Relaxed structures: Pm-3m NiAl(110) on P63/mmc Pr(0001)

8 cells of NiAl(110) on 8 of Pr(0001), with [1-11] along [5-4-10]; the film is strained by +4.9% and −0.7% in the plane and −0.9% along its normal. The learned potential PET-MAD placed the film on the substrate, for up to three pairs of terminations. DFT then relaxed up to 6 Å on each side of the interface, with the rest of the substrate held and the rest of the film rigid, and the same atoms of each slab alone.

The interface (48 Al, 48 Ni and 32 Pr atoms), relaxed in r2SCAN+rVV10:
128
Lattice="-1.8636 9.6834 0 -9.3179 -3.2278 0 0 0 34.56" pbc="T T F"
Pr -9.313 -1.082 6.671
Pr -5.586 -1.082 6.671
Pr -7.449 2.146 6.671
Pr -3.722 2.146 6.671
Pr -9.313 5.374 6.671
Pr -5.586 5.374 6.671
Pr -1.858 5.374 6.671
Pr -3.722 8.602 6.671
Pr -7.445 -0.009 9.457
Pr -3.718 -0.009 9.457
Pr -9.308 3.219 9.457
Pr -5.581 3.219 9.457
Pr -1.854 3.219 9.457
Pr -11.172 6.447 9.457
Pr -7.445 6.447 9.457
Pr -3.718 6.447 9.457
Pr -9.313 -1.101 12.435
Pr -7.434 2.167 12.447
Pr -9.331 5.366 12.437
Pr -5.591 -1.043 12.507
Pr -3.68 2.136 12.51
Pr -1.835 5.316 12.507
Pr -5.563 5.377 12.523
Pr -3.709 8.561 12.505
Pr -7.402 -2.253 15.345
Pr -9.063 0.942 15.408
Pr -1.691 0.965 15.45
Pr -5.478 1.225 15.417
Pr -7.456 4.307 15.353
Pr -1.739 7.342 15.445
Pr -3.627 4.309 15.546
Pr -5.619 7.564 15.465
Ni -2.706 -0.391 18.04
Ni -7.821 0.409 18.104
Ni -0.542 1.699 18.076
Al -3.238 2.036 18.086
Ni -5.773 2.438 18.103
Al -8.292 2.837 18.075
Al -6.106 4.891 18.118
Ni -8.7 5.304 18.078
Al -3.991 6.896 18.116
Ni -6.686 7.259 18.131
Al -1.945 8.973 18.113
Al -5.262 -0.036 18.189
Al -1.151 4.05 18.164
Ni -1.473 6.477 18.158
Al -7.337 -1.97 18.295
Ni -3.623 4.479 18.292
Al -1.651 0.642 20.047
Al -8.882 -0.567 20.118
Ni -4.211 1.041 20.133
Al -6.777 1.439 20.095
Ni -9.312 1.842 20.113
Ni -2.156 3.041 20.136
Al -4.711 3.441 20.134
Ni -7.238 3.865 20.096
Al -9.762 4.28 20.089
Ni -5.112 5.896 20.128
Al -7.684 6.271 20.125
Ni -2.993 7.911 20.114
Al -5.572 8.3 20.082
Ni -6.278 -0.973 20.204
Al -2.54 5.498 20.159
Ni -10.282 6.68 20.177
Al -7.351 -1.989 22.136
Ni -2.678 -0.365 22.105
Al -5.238 0.042 22.133
Ni -7.816 0.442 22.103
Ni -0.611 1.634 22.102
Al -3.163 2.047 22.121
Ni -5.739 2.455 22.121
Al -8.275 2.857 22.109
Al -1.058 4.063 22.113
Ni -3.626 4.471 22.123
Al -6.183 4.877 22.111
Ni -8.741 5.266 22.108
Ni -1.493 6.492 22.123
Al -4.073 6.899 22.113
Ni -6.628 7.302 22.102
Al -1.994 8.902 22.127
Ni -6.298 -0.975 24.118
Al -8.86 -0.571 24.107
Al -1.639 0.639 24.107
Ni -4.202 1.043 24.118
Al -6.763 1.446 24.107
Ni -9.327 1.85 24.118
Ni -2.105 3.06 24.118
Al -4.667 3.464 24.107
Ni -7.23 3.867 24.118
Al -9.792 4.27 24.107
Al -2.571 5.481 24.107
Ni -5.134 5.884 24.118
Al -7.695 6.288 24.107
Ni -10.259 6.691 24.118
Ni -3.037 7.902 24.118
Al -5.599 8.305 24.107
Al -7.346 -1.983 26.118
Ni -2.687 -0.369 26.064
Al -5.25 0.035 26.118
Ni -7.812 0.438 26.064
Ni -0.591 1.648 26.064
Al -3.153 2.052 26.118
Ni -5.715 2.455 26.064
Al -8.278 2.859 26.118
Al -1.057 4.069 26.118
Ni -3.619 4.472 26.064
Al -6.181 4.876 26.118
Ni -8.744 5.279 26.064
Ni -1.522 6.49 26.064
Al -4.085 6.894 26.118
Ni -6.647 7.297 26.064
Al -1.988 8.911 26.118
Ni -6.296 -0.974 28.016
Ni -4.199 1.043 28.016
Ni -9.324 1.85 28.016
Ni -2.103 3.061 28.016
Ni -7.227 3.868 28.016
Ni -5.131 5.885 28.016
Ni -10.256 6.692 28.016
Ni -3.034 7.902 28.016
Al -8.859 -0.569 28.136
Al -1.637 0.641 28.136
Al -6.762 1.448 28.136
Al -4.666 3.466 28.136
Al -9.791 4.272 28.136
Al -2.569 5.483 28.136
Al -7.694 6.29 28.136
Al -5.597 8.307 28.136

The strained slab of Pm-3m NiAl(110) alone (48 Al and 48 Ni atoms), relaxed in r2SCAN+rVV10:
96
Lattice="-1.8636 9.6834 0 -9.3179 -3.2278 0 0 0 24" pbc="T T F"
Al -7.343 -1.255 6.949
Al -5.246 0.762 6.949
Al -3.15 2.78 6.949
Al -8.275 3.586 6.949
Al -1.053 4.797 6.949
Al -6.178 5.604 6.949
Al -4.082 7.621 6.949
Al -1.985 9.639 6.949
Ni -2.684 0.359 7.111
Ni -7.809 1.166 7.111
Ni -0.587 2.376 7.111
Ni -5.713 3.183 7.111
Ni -3.616 5.2 7.111
Ni -8.741 6.007 7.111
Ni -1.52 7.217 7.111
Ni -6.644 8.025 7.111
Ni -8.392 -2.264 9.022
Al -3.733 -0.65 9.001
Ni -6.295 -0.246 9.022
Al -8.857 0.157 9.001
Al -1.636 1.367 9.001
Ni -4.199 1.771 9.022
Al -6.761 2.174 9.001
Ni -9.324 2.578 9.022
Ni -2.102 3.788 9.022
Al -4.664 4.191 9.001
Ni -7.227 4.595 9.022
Al -9.789 4.998 9.001
Al -2.568 6.209 9.001
Ni -5.13 6.612 9.022
Al -7.693 7.016 9.001
Ni -3.034 8.63 9.022
Al -7.343 -1.256 11.005
Ni -2.684 0.358 10.996
Al -5.247 0.761 11.005
Ni -7.809 1.165 10.996
Ni -0.588 2.375 10.996
Al -3.15 2.779 11.005
Ni -5.713 3.182 10.996
Al -8.275 3.586 11.005
Al -1.054 4.796 11.005
Ni -3.616 5.2 10.996
Al -6.179 5.603 11.005
Ni -8.741 6.006 10.996
Ni -1.52 7.217 10.996
Al -4.082 7.62 11.005
Ni -6.644 8.024 10.996
Al -1.985 9.638 11.005
Ni -8.392 -2.265 13.004
Al -3.732 -0.651 12.992
Ni -6.296 -0.248 13.004
Al -8.857 0.156 12.992
Al -1.636 1.366 12.992
Ni -4.199 1.77 13.004
Al -6.761 2.173 12.992
Ni -9.324 2.576 13.004
Ni -2.103 3.787 13.004
Al -4.664 4.19 12.992
Ni -7.228 4.594 13.004
Al -9.789 4.997 12.992
Al -2.568 6.208 12.992
Ni -5.131 6.611 13.004
Al -7.692 7.015 12.992
Ni -3.034 8.629 13.004
Al -7.343 -1.256 15.004
Ni -2.684 0.358 14.95
Al -5.247 0.761 15.004
Ni -7.809 1.164 14.95
Ni -0.588 2.375 14.95
Al -3.15 2.779 15.004
Ni -5.713 3.182 14.95
Al -8.275 3.586 15.004
Al -1.054 4.796 15.004
Ni -3.616 5.199 14.95
Al -6.179 5.603 15.004
Ni -8.741 6.006 14.95
Ni -1.52 7.217 14.95
Al -4.082 7.62 15.004
Ni -6.644 8.024 14.95
Al -1.986 9.638 15.004
Ni -8.389 -2.265 16.902
Ni -6.293 -0.248 16.902
Ni -4.196 1.77 16.902
Ni -9.321 2.577 16.902
Ni -2.1 3.787 16.902
Ni -7.225 4.594 16.902
Ni -5.128 6.612 16.902
Ni -3.032 8.629 16.902
Al -3.731 -0.649 17.022
Al -8.856 0.158 17.022
Al -1.635 1.368 17.022
Al -6.759 2.175 17.022
Al -4.663 4.192 17.022
Al -9.788 4.999 17.022
Al -2.566 6.21 17.022
Al -7.691 7.017 17.022
